Relaxed structures from a DFT study of an adlayer of atomic Si on Cu(111)

They can include metastable forms and reference structures, such as a clean host or a free molecule. Learned potentials proposed many of the starting structures, and made any amorphous part.

A slab (Cu64Si8), relaxed in rev-vdW-DF2 with the first 32 atoms held:
72
Lattice="10.2041 0 0 -5.102 8.837 0 0 0 22.5" pbc="T T F"
Cu 1.276 0.736 6
Cu 3.826 0.736 6
Cu 6.378 0.736 6
Cu 8.929 0.736 6
Cu 0 2.946 6
Cu 2.551 2.946 6
Cu 5.102 2.946 6
Cu 7.653 2.946 6
Cu -1.276 5.155 6
Cu 1.275 5.155 6
Cu 3.826 5.155 6
Cu 6.378 5.155 6
Cu -2.551 7.364 6
Cu 0 7.364 6
Cu 2.551 7.364 6
Cu 5.102 7.364 6
Cu 0 0 8.083
Cu 2.551 0 8.083
Cu 5.102 0 8.083
Cu 7.653 0 8.083
Cu -1.276 2.209 8.083
Cu 1.275 2.209 8.083
Cu 3.826 2.209 8.083
Cu 6.378 2.209 8.083
Cu -2.551 4.418 8.083
Cu 0 4.418 8.083
Cu 2.551 4.418 8.083
Cu 5.102 4.418 8.083
Cu -3.827 6.628 8.083
Cu -1.276 6.628 8.083
Cu 1.276 6.628 8.083
Cu 3.826 6.628 8.083
Cu 5.035 1.495 10.141
Cu 7.618 1.495 10.111
Cu 3.789 3.696 10.144
Cu -0.051 5.898 10.127
Cu 2.525 5.924 10.113
Cu 1.243 8.109 10.13
Cu 3.795 8.122 10.141
Cu -0.006 1.504 10.181
Cu -1.289 3.674 10.19
Cu 1.251 3.684 10.161
Cu 6.34 3.697 10.164
Cu -2.59 5.898 10.183
Cu 5.093 5.912 10.157
Cu -3.86 8.134 10.18
Cu -1.308 8.121 10.168
Cu 2.514 1.467 10.267
Cu 6.298 0.787 12.121
Cu 1.235 5.206 12.146
Cu 8.877 0.836 12.164
Cu 5.024 2.949 12.247
Cu 7.634 2.975 12.242
Cu -1.332 5.167 12.241
Cu 3.772 5.218 12.156
Cu -0.071 7.336 12.222
Cu -2.61 7.369 12.224
Cu 2.539 2.944 12.3
Cu 6.351 5.166 12.338
Cu 5.068 7.396 12.252
Cu 2.506 7.481 12.26
Cu 1.213 0.737 12.428
Cu 3.777 0.685 12.387
Cu 0.014 2.997 12.368
Si 9.77 0.037 14.239
Si 7.462 1.19 14.2
Si 6.431 3.534 14.213
Si 1.395 3.926 14.226
Si 3.966 4.025 14.248
Si 1.376 6.435 14.225
Si 3.797 6.559 14.213
Si 0.324 8.646 14.189

A slab (Cu64Si8), relaxed in rev-vdW-DF2 with the first 32 atoms held:
72
Lattice="10.2041 0 0 -5.102 8.837 0 0 0 22.5" pbc="T T F"
Cu 1.276 0.736 6
Cu 3.826 0.736 6
Cu 6.378 0.736 6
Cu 8.929 0.736 6
Cu 0 2.946 6
Cu 2.551 2.946 6
Cu 5.102 2.946 6
Cu 7.653 2.946 6
Cu -1.276 5.155 6
Cu 1.275 5.155 6
Cu 3.826 5.155 6
Cu 6.378 5.155 6
Cu -2.551 7.364 6
Cu 0 7.364 6
Cu 2.551 7.364 6
Cu 5.102 7.364 6
Cu 0 0 8.083
Cu 2.551 0 8.083
Cu 5.102 0 8.083
Cu 7.653 0 8.083
Cu -1.276 2.209 8.083
Cu 1.275 2.209 8.083
Cu 3.826 2.209 8.083
Cu 6.378 2.209 8.083
Cu -2.551 4.418 8.083
Cu 0 4.418 8.083
Cu 2.551 4.418 8.083
Cu 5.102 4.418 8.083
Cu -3.827 6.628 8.083
Cu -1.276 6.628 8.083
Cu 1.276 6.628 8.083
Cu 3.826 6.628 8.083
Cu -0.028 1.481 10.124
Cu -1.299 3.719 10.146
Cu 1.25 3.7 10.142
Cu 3.785 3.701 10.102
Cu 6.368 3.724 10.116
Cu 5.081 5.904 10.146
Cu 3.796 8.118 10.143
Cu 2.522 1.488 10.191
Cu 5.067 1.466 10.153
Cu 7.613 1.494 10.162
Cu -2.551 5.922 10.236
Cu -0.024 5.911 10.182
Cu 2.514 5.917 10.15
Cu -3.855 8.103 10.166
Cu -1.326 8.126 10.205
Cu 1.236 8.138 10.179
Cu 5.068 2.997 12.071
Cu 1.206 0.74 12.236
Cu 8.862 0.74 12.225
Cu -0.039 2.934 12.162
Cu 7.636 3.031 12.204
Cu 3.772 5.182 12.192
Cu -0.055 7.403 12.239
Cu 2.461 7.393 12.222
Cu 4.99 7.366 12.222
Cu 2.487 2.95 12.261
Cu 1.252 5.196 12.27
Cu 6.38 5.208 12.275
Cu 3.786 0.755 12.362
Cu 6.327 0.753 12.358
Cu -1.243 5.192 12.388
Cu -2.591 7.416 12.372
Si 4.114 2.328 14.143
Si 7.674 1.6 14.19
Si 6.222 3.603 14.152
Si 0.389 4.06 14.239
Si 4.985 5.865 14.237
Si -4.089 8.146 14.217
Si -0.088 1.601 14.264
Si 2.827 4.393 14.259

A slab (Cu64Si10), relaxed in rev-vdW-DF2 with the first 32 atoms held:
74
Lattice="10.2041 0 0 -5.102 8.837 0 0 0 22.5" pbc="T T F"
Cu 1.276 0.736 6
Cu 3.826 0.736 6
Cu 6.378 0.736 6
Cu 8.929 0.736 6
Cu 0 2.946 6
Cu 2.551 2.946 6
Cu 5.102 2.946 6
Cu 7.653 2.946 6
Cu -1.276 5.155 6
Cu 1.275 5.155 6
Cu 3.826 5.155 6
Cu 6.378 5.155 6
Cu -2.551 7.364 6
Cu 0 7.364 6
Cu 2.551 7.364 6
Cu 5.102 7.364 6
Cu 0 0 8.083
Cu 2.551 0 8.083
Cu 5.102 0 8.083
Cu 7.653 0 8.083
Cu -1.276 2.209 8.083
Cu 1.275 2.209 8.083
Cu 3.826 2.209 8.083
Cu 6.378 2.209 8.083
Cu -2.551 4.418 8.083
Cu 0 4.418 8.083
Cu 2.551 4.418 8.083
Cu 5.102 4.418 8.083
Cu -3.827 6.628 8.083
Cu -1.276 6.628 8.083
Cu 1.276 6.628 8.083
Cu 3.826 6.628 8.083
Cu 5.075 1.465 10.142
Cu 7.618 1.467 10.146
Cu -1.288 3.716 10.146
Cu 3.778 3.715 10.138
Cu 6.349 3.699 10.091
Cu -2.558 5.919 10.142
Cu 5.049 5.917 10.138
Cu -0.042 1.498 10.192
Cu 2.533 1.495 10.197
Cu 1.244 3.682 10.189
Cu -0.02 5.919 10.164
Cu 2.506 5.918 10.166
Cu -3.855 8.105 10.197
Cu -1.32 8.126 10.189
Cu 1.242 8.104 10.164
Cu 3.811 8.129 10.188
Cu 5.072 2.982 12.115
Cu 7.59 2.983 12.118
Cu 6.332 5.164 12.115
Cu 1.227 0.765 12.244
Cu 3.769 5.188 12.248
Cu 6.327 0.746 12.255
Cu 3.77 0.781 12.345
Cu 8.894 0.786 12.343
Cu -0.06 2.951 12.343
Cu 2.518 2.953 12.34
Cu -1.309 5.195 12.255
Cu 1.227 5.164 12.265
Cu -2.618 7.392 12.345
Cu -0.054 7.396 12.274
Cu 2.519 7.403 12.265
Cu 5.08 7.39 12.339
Si 6.329 3.711 14.12
Si 4.128 2.433 14.234
Si 8.527 2.442 14.248
Si 6.335 6.256 14.234
Si 7.571 0.013 14.325
Si -0.051 4.484 14.325
Si 2.485 4.485 14.311
Si -1.281 6.665 14.335
Si 3.736 6.652 14.311
Si -0.034 8.824 14.335

A slab (Cu64Si10), relaxed in rev-vdW-DF2 with the first 32 atoms held:
74
Lattice="10.2041 0 0 -5.102 8.837 0 0 0 22.5" pbc="T T F"
Cu 1.276 0.736 6
Cu 3.826 0.736 6
Cu 6.378 0.736 6
Cu 8.929 0.736 6
Cu 0 2.946 6
Cu 2.551 2.946 6
Cu 5.102 2.946 6
Cu 7.653 2.946 6
Cu -1.276 5.155 6
Cu 1.275 5.155 6
Cu 3.826 5.155 6
Cu 6.378 5.155 6
Cu -2.551 7.364 6
Cu 0 7.364 6
Cu 2.551 7.364 6
Cu 5.102 7.364 6
Cu 0 0 8.083
Cu 2.551 0 8.083
Cu 5.102 0 8.083
Cu 7.653 0 8.083
Cu -1.276 2.209 8.083
Cu 1.275 2.209 8.083
Cu 3.826 2.209 8.083
Cu 6.378 2.209 8.083
Cu -2.551 4.418 8.083
Cu 0 4.418 8.083
Cu 2.551 4.418 8.083
Cu 5.102 4.418 8.083
Cu -3.827 6.628 8.083
Cu -1.276 6.628 8.083
Cu 1.276 6.628 8.083
Cu 3.826 6.628 8.083
Cu -0.035 1.5 10.122
Cu 7.577 1.502 10.135
Cu -1.307 3.705 10.148
Cu 1.246 3.672 10.14
Cu 3.805 3.706 10.139
Cu 6.353 3.711 10.141
Cu 2.523 5.901 10.131
Cu 5.068 5.92 10.144
Cu 3.792 8.112 10.116
Cu 2.544 1.494 10.191
Cu 5.057 1.465 10.219
Cu -2.554 5.943 10.152
Cu -0.025 5.931 10.162
Cu -3.859 8.124 10.153
Cu 1.224 8.118 10.205
Cu -1.296 8.149 10.3
Cu 8.832 0.77 12.096
Cu 1.25 5.149 12.15
Cu 1.198 0.828 12.187
Cu 5.107 2.951 12.201
Cu 7.594 2.963 12.247
Cu -1.33 5.17 12.242
Cu 3.83 5.174 12.248
Cu 6.361 5.224 12.17
Cu 2.488 7.348 12.208
Cu -0.044 2.972 12.266
Cu 2.547 2.999 12.255
Cu -2.62 7.428 12.321
Cu 5.031 7.442 12.256
Cu 6.282 0.692 12.364
Cu -0.086 7.326 12.443
Cu 3.739 0.775 12.698
Si -0.304 1.226 14.186
Si 6.364 3.904 14.213
Si 0.094 5.488 14.241
Si 2.687 8.82 14.176
Si 4.039 2.704 14.302
Si -1.313 3.5 14.306
Si 2.425 4.603 14.251
Si 6.059 6.429 14.262
Si 3.68 6.635 14.307
Si -3.215 8.751 14.301

A slab (Cu64Si10), relaxed in rev-vdW-DF2 with the first 32 atoms held:
74
Lattice="10.2041 0 0 -5.102 8.837 0 0 0 22.5" pbc="T T F"
Cu 1.276 0.736 6
Cu 3.826 0.736 6
Cu 6.378 0.736 6
Cu 8.929 0.736 6
Cu 0 2.946 6
Cu 2.551 2.946 6
Cu 5.102 2.946 6
Cu 7.653 2.946 6
Cu -1.276 5.155 6
Cu 1.275 5.155 6
Cu 3.826 5.155 6
Cu 6.378 5.155 6
Cu -2.551 7.364 6
Cu 0 7.364 6
Cu 2.551 7.364 6
Cu 5.102 7.364 6
Cu 0 0 8.083
Cu 2.551 0 8.083
Cu 5.102 0 8.083
Cu 7.653 0 8.083
Cu -1.276 2.209 8.083
Cu 1.275 2.209 8.083
Cu 3.826 2.209 8.083
Cu 6.378 2.209 8.083
Cu -2.551 4.418 8.083
Cu 0 4.418 8.083
Cu 2.551 4.418 8.083
Cu 5.102 4.418 8.083
Cu -3.827 6.628 8.083
Cu -1.276 6.628 8.083
Cu 1.276 6.628 8.083
Cu 3.826 6.628 8.083
Cu 2.517 1.481 10.118
Cu 1.203 3.71 10.138
Cu 3.787 3.714 10.11
Cu 6.366 3.704 10.139
Cu 2.511 5.926 10.137
Cu 5.077 5.888 10.123
Cu -3.852 8.11 10.125
Cu -1.306 8.126 10.134
Cu -0.051 1.495 10.21
Cu 5.072 1.489 10.162
Cu -2.555 5.905 10.169
Cu -0.046 5.909 10.187
Cu 1.268 8.148 10.162
Cu 3.793 8.138 10.164
Cu 7.628 1.505 10.265
Cu -1.307 3.701 10.264
Cu 2.479 2.984 12.097
Cu 5.029 3.047 12.146
Cu 5.068 7.366 12.135
Cu 1.221 0.724 12.212
Cu 3.755 0.805 12.249
Cu 1.237 5.174 12.228
Cu 3.773 5.2 12.223
Cu 6.358 5.204 12.21
Cu -2.562 7.385 12.223
Cu -0.034 7.447 12.176
Cu 2.48 7.402 12.282
Cu 8.856 0.706 12.424
Cu 6.305 0.831 12.393
Cu -0.044 2.904 12.402
Cu 7.606 2.978 12.383
Cu -1.25 5.154 12.486
Si 1.517 2.12 14.184
Si 3.564 3.473 14.175
Si 0.22 6.188 14.229
Si 6.278 6.757 14.209
Si 5.839 2.458 14.294
Si 7.428 4.539 14.306
Si 2.649 5.761 14.307
Si 4.012 7.755 14.254
Si -0.115 8.729 14.276
Si -2.541 8.777 14.29

A slab (Cu64Si10), relaxed in rev-vdW-DF2 with the first 32 atoms held:
74
Lattice="10.2041 0 0 -5.102 8.837 0 0 0 22.5" pbc="T T F"
Cu 1.276 0.736 6
Cu 3.826 0.736 6
Cu 6.378 0.736 6
Cu 8.929 0.736 6
Cu 0 2.946 6
Cu 2.551 2.946 6
Cu 5.102 2.946 6
Cu 7.653 2.946 6
Cu -1.276 5.155 6
Cu 1.275 5.155 6
Cu 3.826 5.155 6
Cu 6.378 5.155 6
Cu -2.551 7.364 6
Cu 0 7.364 6
Cu 2.551 7.364 6
Cu 5.102 7.364 6
Cu 0 0 8.083
Cu 2.551 0 8.083
Cu 5.102 0 8.083
Cu 7.653 0 8.083
Cu -1.276 2.209 8.083
Cu 1.275 2.209 8.083
Cu 3.826 2.209 8.083
Cu 6.378 2.209 8.083
Cu -2.551 4.418 8.083
Cu 0 4.418 8.083
Cu 2.551 4.418 8.083
Cu 5.102 4.418 8.083
Cu -3.827 6.628 8.083
Cu -1.276 6.628 8.083
Cu 1.276 6.628 8.083
Cu 3.826 6.628 8.083
Cu 7.632 1.491 10.129
Cu 6.351 3.706 10.146
Cu 2.513 5.909 10.147
Cu 5.073 5.924 10.14
Cu 1.235 8.115 10.146
Cu -0.02 1.494 10.191
Cu 2.517 1.494 10.19
Cu 5.066 1.494 10.154
Cu -1.301 3.706 10.15
Cu 1.258 3.7 10.178
Cu 3.793 3.696 10.16
Cu -2.585 5.918 10.153
Cu -0.042 5.911 10.174
Cu -3.851 8.133 10.183
Cu -1.308 8.133 10.167
Cu 3.787 8.122 10.167
Cu 6.351 0.758 12.186
Cu 7.611 2.947 12.209
Cu 5.08 2.985 12.228
Cu 3.775 5.206 12.199
Cu 6.302 5.223 12.232
Cu 2.506 7.399 12.248
Cu 5.047 7.425 12.248
Cu 3.774 0.78 12.302
Cu 8.898 0.759 12.253
Cu -0.057 2.98 12.263
Cu 2.518 2.974 12.321
Cu -1.35 5.183 12.256
Cu 1.216 5.182 12.265
Cu -2.613 7.4 12.261
Cu -0.064 7.399 12.257
Cu 1.225 0.775 12.36
Si -1.476 3.674 14.246
Si 2.509 5.936 14.239
Si 1.245 8.176 14.224
Si 6.865 1.83 14.301
Si 1.111 3.747 14.299
Si 4.925 5.153 14.324
Si -2.701 5.888 14.278
Si -1.348 8.028 14.299
Si 2.594 1.526 14.427
Si 4.662 2.78 14.56

A slab (Cu64Si12), relaxed in rev-vdW-DF2 with the first 32 atoms held:
76
Lattice="10.2041 0 0 -5.102 8.837 0 0 0 22.5" pbc="T T F"
Cu 1.276 0.736 6
Cu 3.826 0.736 6
Cu 6.378 0.736 6
Cu 8.929 0.736 6
Cu 0 2.946 6
Cu 2.551 2.946 6
Cu 5.102 2.946 6
Cu 7.653 2.946 6
Cu -1.276 5.155 6
Cu 1.275 5.155 6
Cu 3.826 5.155 6
Cu 6.378 5.155 6
Cu -2.551 7.364 6
Cu 0 7.364 6
Cu 2.551 7.364 6
Cu 5.102 7.364 6
Cu 0 0 8.083
Cu 2.551 0 8.083
Cu 5.102 0 8.083
Cu 7.653 0 8.083
Cu -1.276 2.209 8.083
Cu 1.275 2.209 8.083
Cu 3.826 2.209 8.083
Cu 6.378 2.209 8.083
Cu -2.551 4.418 8.083
Cu 0 4.418 8.083
Cu 2.551 4.418 8.083
Cu 5.102 4.418 8.083
Cu -3.827 6.628 8.083
Cu -1.276 6.628 8.083
Cu 1.276 6.628 8.083
Cu 3.826 6.628 8.083
Cu 2.526 1.492 10.122
Cu 5.077 1.482 10.12
Cu 7.623 1.488 10.15
Cu 3.807 3.702 10.123
Cu 6.359 3.692 10.148
Cu 2.525 5.901 10.145
Cu -3.847 8.125 10.147
Cu -0.053 1.515 10.158
Cu -1.287 3.725 10.219
Cu 1.253 3.706 10.155
Cu -2.563 5.879 10.23
Cu -0.057 5.899 10.226
Cu 5.118 5.927 10.162
Cu -1.31 8.11 10.152
Cu 1.243 8.074 10.162
Cu 3.799 8.117 10.17
Cu 6.318 0.716 12.167
Cu 1.205 0.803 12.168
Cu 3.757 0.762 12.196
Cu 5.07 2.937 12.189
Cu 7.648 2.939 12.24
Cu 2.532 2.987 12.198
Cu 3.836 5.188 12.157
Cu -2.637 7.372 12.239
Cu 8.866 0.769 12.281
Cu -0.002 3.017 12.329
Cu 6.356 5.13 12.327
Cu 1.258 5.224 12.252
Cu -0.088 7.399 12.319
Cu 2.522 7.366 12.287
Cu 5.085 7.408 12.277
Cu -1.309 5.179 12.811
Si 7.411 1.363 14.224
Si 4.825 4.373 14.229
Si 2.767 5.807 14.232
Si -3.886 8.386 14.221
Si 5.132 0.273 14.259
Si 1.437 2.048 14.261
Si 3.796 2.232 14.261
Si 3.807 8.12 14.325
Si 7.247 3.92 14.394
Si 0.639 4.379 14.412
Si -1.603 7.257 14.387
Si -1.316 5.192 15.596

A slab (Cu64Si12), relaxed in rev-vdW-DF2 with the first 32 atoms held:
76
Lattice="10.2041 0 0 -5.102 8.837 0 0 0 22.5" pbc="T T F"
Cu 1.276 0.736 6
Cu 3.826 0.736 6
Cu 6.378 0.736 6
Cu 8.929 0.736 6
Cu 0 2.946 6
Cu 2.551 2.946 6
Cu 5.102 2.946 6
Cu 7.653 2.946 6
Cu -1.276 5.155 6
Cu 1.275 5.155 6
Cu 3.826 5.155 6
Cu 6.378 5.155 6
Cu -2.551 7.364 6
Cu 0 7.364 6
Cu 2.551 7.364 6
Cu 5.102 7.364 6
Cu 0 0 8.083
Cu 2.551 0 8.083
Cu 5.102 0 8.083
Cu 7.653 0 8.083
Cu -1.276 2.209 8.083
Cu 1.275 2.209 8.083
Cu 3.826 2.209 8.083
Cu 6.378 2.209 8.083
Cu -2.551 4.418 8.083
Cu 0 4.418 8.083
Cu 2.551 4.418 8.083
Cu 5.102 4.418 8.083
Cu -3.827 6.628 8.083
Cu -1.276 6.628 8.083
Cu 1.276 6.628 8.083
Cu 3.826 6.628 8.083
Cu 2.518 1.482 10.138
Cu 5.056 1.5 10.13
Cu 3.802 3.713 10.119
Cu 2.506 5.912 10.15
Cu -1.311 8.102 10.145
Cu 1.258 8.11 10.131
Cu -0.03 1.495 10.24
Cu 7.635 1.49 10.172
Cu -1.309 3.676 10.202
Cu 1.228 3.709 10.156
Cu 6.363 3.7 10.154
Cu -2.578 5.913 10.168
Cu -0.047 5.894 10.15
Cu 5.086 5.924 10.162
Cu -3.859 8.144 10.167
Cu 3.798 8.128 10.179
Cu 6.284 0.757 12.148
Cu 2.534 2.993 12.146
Cu 3.772 0.746 12.217
Cu 5.038 2.999 12.209
Cu 3.784 5.218 12.191
Cu -0.055 7.373 12.194
Cu 1.234 0.815 12.35
Cu 7.59 2.93 12.331
Cu -1.342 5.168 12.263
Cu 1.212 5.2 12.273
Cu 6.336 5.171 12.26
Cu -2.613 7.399 12.263
Cu 2.52 7.395 12.27
Cu 5.071 7.422 12.262
Cu 8.855 0.774 12.379
Cu -0.031 2.984 12.396
Si 3.657 3.834 14.196
Si 0.078 8.757 14.199
Si 7.204 1.287 14.302
Si 1.638 2.468 14.312
Si 2.785 0.337 14.398
Si 6.051 3.425 14.375
Si -0.429 4.365 14.398
Si -2.685 5.265 14.409
Si 3.025 6.155 14.363
Si 0.708 6.437 14.372
Si -3.796 7.346 14.413
Si 4.147 8.239 14.386

A slab (Cu64Si12), relaxed in rev-vdW-DF2 with the first 32 atoms held:
76
Lattice="10.2041 0 0 -5.102 8.837 0 0 0 22.5" pbc="T T F"
Cu 1.276 0.736 6
Cu 3.826 0.736 6
Cu 6.378 0.736 6
Cu 8.929 0.736 6
Cu 0 2.946 6
Cu 2.551 2.946 6
Cu 5.102 2.946 6
Cu 7.653 2.946 6
Cu -1.276 5.155 6
Cu 1.275 5.155 6
Cu 3.826 5.155 6
Cu 6.378 5.155 6
Cu -2.551 7.364 6
Cu 0 7.364 6
Cu 2.551 7.364 6
Cu 5.102 7.364 6
Cu 0 0 8.083
Cu 2.551 0 8.083
Cu 5.102 0 8.083
Cu 7.653 0 8.083
Cu -1.276 2.209 8.083
Cu 1.275 2.209 8.083
Cu 3.826 2.209 8.083
Cu 6.378 2.209 8.083
Cu -2.551 4.418 8.083
Cu 0 4.418 8.083
Cu 2.551 4.418 8.083
Cu 5.102 4.418 8.083
Cu -3.827 6.628 8.083
Cu -1.276 6.628 8.083
Cu 1.276 6.628 8.083
Cu 3.826 6.628 8.083
Cu -0.051 1.487 10.134
Cu 2.536 1.493 10.127
Cu 7.623 1.468 10.123
Cu -1.312 3.701 10.144
Cu 1.257 3.704 10.142
Cu 3.81 8.085 10.144
Cu 5.064 1.512 10.176
Cu 3.836 3.703 10.197
Cu 6.334 3.691 10.197
Cu -2.581 5.904 10.217
Cu -0.039 5.888 10.153
Cu 2.531 5.883 10.159
Cu 5.096 5.905 10.219
Cu -3.853 8.116 10.157
Cu -1.312 8.117 10.154
Cu 1.245 8.089 10.151
Cu 6.279 0.713 12.166
Cu 8.873 0.706 12.197
Cu 1.227 0.832 12.152
Cu 7.631 2.892 12.176
Cu -0.05 2.982 12.214
Cu 2.53 2.993 12.183
Cu -0.098 7.351 12.214
Cu 2.525 7.368 12.24
Cu 3.775 0.753 12.259
Cu -1.331 5.149 12.308
Cu 1.227 5.207 12.261
Cu 3.812 5.186 12.301
Cu -2.636 7.391 12.31
Cu 5.107 7.382 12.316
Cu 6.366 5.109 12.377
Cu 5.045 2.963 12.632
Si 7.515 1.21 14.151
Si 1.285 2.332 14.172
Si -3.845 8.575 14.245
Si 5.132 1.068 14.336
Si 3.308 3.865 14.314
Si -1.366 7.981 14.309
Si 3.866 8.119 14.326
Si 7.148 3.632 14.369
Si -0.653 3.911 14.401
Si 0.147 6.127 14.365
Si 2.517 6.116 14.363
Si 5.12 3.067 15.654

A slab (Cu64Si12), relaxed in rev-vdW-DF2 with the first 32 atoms held:
76
Lattice="10.2041 0 0 -5.102 8.837 0 0 0 22.5" pbc="T T F"
Cu 1.276 0.736 6
Cu 3.826 0.736 6
Cu 6.378 0.736 6
Cu 8.929 0.736 6
Cu 0 2.946 6
Cu 2.551 2.946 6
Cu 5.102 2.946 6
Cu 7.653 2.946 6
Cu -1.276 5.155 6
Cu 1.275 5.155 6
Cu 3.826 5.155 6
Cu 6.378 5.155 6
Cu -2.551 7.364 6
Cu 0 7.364 6
Cu 2.551 7.364 6
Cu 5.102 7.364 6
Cu 0 0 8.083
Cu 2.551 0 8.083
Cu 5.102 0 8.083
Cu 7.653 0 8.083
Cu -1.276 2.209 8.083
Cu 1.275 2.209 8.083
Cu 3.826 2.209 8.083
Cu 6.378 2.209 8.083
Cu -2.551 4.418 8.083
Cu 0 4.418 8.083
Cu 2.551 4.418 8.083
Cu 5.102 4.418 8.083
Cu -3.827 6.628 8.083
Cu -1.276 6.628 8.083
Cu 1.276 6.628 8.083
Cu 3.826 6.628 8.083
Cu -1.334 3.7 10.135
Cu 1.245 3.707 10.079
Cu 3.835 3.696 10.129
Cu 6.35 3.65 10.136
Cu -2.583 5.915 10.135
Cu -0.036 5.936 10.13
Cu 2.531 5.93 10.127
Cu 5.089 5.923 10.133
Cu 5.08 1.444 10.214
Cu 7.62 1.443 10.207
Cu -0.029 1.479 10.176
Cu 2.526 1.475 10.176
Cu -3.85 8.132 10.227
Cu -1.327 8.12 10.201
Cu 1.245 8.107 10.217
Cu 3.826 8.12 10.195
Cu -0.049 3.023 12.124
Cu 2.507 3.032 12.102
Cu 6.337 5.067 12.144
Cu 1.232 5.25 12.141
Cu -1.326 5.19 12.198
Cu 3.795 5.188 12.186
Cu 5.04 2.917 12.268
Cu 7.627 2.917 12.255
Cu -2.637 7.352 12.343
Cu -0.089 7.406 12.292
Cu 2.557 7.407 12.267
Cu 5.113 7.354 12.342
Cu 1.236 0.787 12.424
Cu 3.736 0.76 12.389
Cu 8.939 0.763 12.374
Cu 6.336 0.71 12.475
Si 0.05 4.505 14.135
Si 2.451 4.502 14.133
Si 2.45 2.042 14.232
Si 6.345 3.638 14.217
Si 6.348 6.199 14.241
Si 0.028 2.077 14.298
Si -1.383 6.449 14.329
Si 3.852 6.474 14.291
Si 4.75 1.747 14.502
Si 7.925 1.743 14.476
Si 2.366 8.292 14.547
Si 0.061 8.294 14.596

A slab (Cu64Si13), relaxed in rev-vdW-DF2 with the first 32 atoms held:
77
Lattice="10.2041 0 0 -5.102 8.837 0 0 0 22.5" pbc="T T F"
Cu 1.276 0.736 6
Cu 3.826 0.736 6
Cu 6.378 0.736 6
Cu 8.929 0.736 6
Cu 0 2.946 6
Cu 2.551 2.946 6
Cu 5.102 2.946 6
Cu 7.653 2.946 6
Cu -1.276 5.155 6
Cu 1.275 5.155 6
Cu 3.826 5.155 6
Cu 6.378 5.155 6
Cu -2.551 7.364 6
Cu 0 7.364 6
Cu 2.551 7.364 6
Cu 5.102 7.364 6
Cu 0 0 8.083
Cu 2.551 0 8.083
Cu 5.102 0 8.083
Cu 7.653 0 8.083
Cu -1.276 2.209 8.083
Cu 1.275 2.209 8.083
Cu 3.826 2.209 8.083
Cu 6.378 2.209 8.083
Cu -2.551 4.418 8.083
Cu 0 4.418 8.083
Cu 2.551 4.418 8.083
Cu 5.102 4.418 8.083
Cu -3.827 6.628 8.083
Cu -1.276 6.628 8.083
Cu 1.276 6.628 8.083
Cu 3.826 6.628 8.083
Cu 2.522 1.498 10.128
Cu -0.035 5.901 10.135
Cu -3.858 8.124 10.133
Cu -1.32 8.111 10.128
Cu 1.262 8.124 10.137
Cu 3.804 8.121 10.141
Cu -0.04 1.493 10.154
Cu 5.063 1.512 10.156
Cu 7.618 1.503 10.168
Cu -1.317 3.687 10.178
Cu 1.219 3.71 10.164
Cu 3.802 3.692 10.168
Cu -2.606 5.907 10.212
Cu 2.542 5.901 10.153
Cu 5.084 5.868 10.191
Cu 6.37 3.719 10.252
Cu -0.057 7.393 12.146
Cu 1.233 0.776 12.192
Cu 3.76 0.778 12.213
Cu 6.287 0.755 12.217
Cu 2.483 2.989 12.2
Cu -1.297 5.189 12.227
Cu 1.239 5.218 12.241
Cu 5.074 7.344 12.157
Cu 2.536 7.407 12.218
Cu 8.873 0.745 12.257
Cu -0.06 2.958 12.297
Cu 5.063 2.997 12.303
Cu 3.796 5.17 12.306
Cu -2.615 7.389 12.261
Cu 7.63 2.949 12.384
Cu 6.403 5.167 12.812
Si 3.899 8.119 14.206
Si -0.293 8.648 14.229
Si 2.448 0.195 14.293
Si 1.279 2.268 14.272
Si 2.407 6.144 14.33
Si 0.038 6.225 14.256
Si -4.097 7.154 14.324
Si 6.431 1.609 14.431
Si 8.923 1.965 14.411
Si 3.061 3.886 14.369
Si -1.619 4.439 14.456
Si 5.352 3.683 14.621
Si 6.702 5.283 15.656

A slab (Cu64Si13), relaxed in rev-vdW-DF2 with the first 32 atoms held:
77
Lattice="10.2041 0 0 -5.102 8.837 0 0 0 22.5" pbc="T T F"
Cu 1.276 0.736 6
Cu 3.826 0.736 6
Cu 6.378 0.736 6
Cu 8.929 0.736 6
Cu 0 2.946 6
Cu 2.551 2.946 6
Cu 5.102 2.946 6
Cu 7.653 2.946 6
Cu -1.276 5.155 6
Cu 1.275 5.155 6
Cu 3.826 5.155 6
Cu 6.378 5.155 6
Cu -2.551 7.364 6
Cu 0 7.364 6
Cu 2.551 7.364 6
Cu 5.102 7.364 6
Cu 0 0 8.083
Cu 2.551 0 8.083
Cu 5.102 0 8.083
Cu 7.653 0 8.083
Cu -1.276 2.209 8.083
Cu 1.275 2.209 8.083
Cu 3.826 2.209 8.083
Cu 6.378 2.209 8.083
Cu -2.551 4.418 8.083
Cu 0 4.418 8.083
Cu 2.551 4.418 8.083
Cu 5.102 4.418 8.083
Cu -3.827 6.628 8.083
Cu -1.276 6.628 8.083
Cu 1.276 6.628 8.083
Cu 3.826 6.628 8.083
Cu -0.011 1.481 10.144
Cu -0.026 5.91 10.123
Cu 2.538 5.915 10.145
Cu 5.066 5.885 10.149
Cu -3.864 8.114 10.144
Cu 3.801 8.127 10.137
Cu 2.551 1.483 10.172
Cu 5.07 1.498 10.213
Cu 7.613 1.51 10.165
Cu -1.305 3.684 10.151
Cu 1.255 3.688 10.159
Cu 3.81 3.693 10.203
Cu 6.344 3.684 10.189
Cu -2.573 5.912 10.152
Cu -1.31 8.13 10.157
Cu 1.254 8.122 10.163
Cu 1.247 0.737 12.23
Cu 8.897 0.796 12.198
Cu -0.031 2.964 12.239
Cu -1.295 5.177 12.202
Cu 1.242 5.191 12.181
Cu 6.325 5.17 12.218
Cu -2.632 7.37 12.24
Cu -0.058 7.377 12.198
Cu 2.514 7.416 12.247
Cu 5.023 7.376 12.199
Cu 6.338 0.76 12.285
Cu 2.51 2.948 12.276
Cu 7.604 3.018 12.324
Cu 3.747 5.155 12.297
Cu 3.817 0.724 12.353
Cu 5.061 2.961 12.457
Si 0.037 5.904 14.194
Si 7.804 0.38 14.308
Si 6.005 6.517 14.259
Si 1.609 1.836 14.358
Si -0.702 1.996 14.378
Si 6.288 4.101 14.437
Si -1.554 4.155 14.408
Si 2.324 5.266 14.386
Si 3.728 7.11 14.382
Si -0.554 8.215 14.437
Si -2.863 8.426 14.44
Si 5.65 1.512 14.531
Si 3.523 3.229 14.521
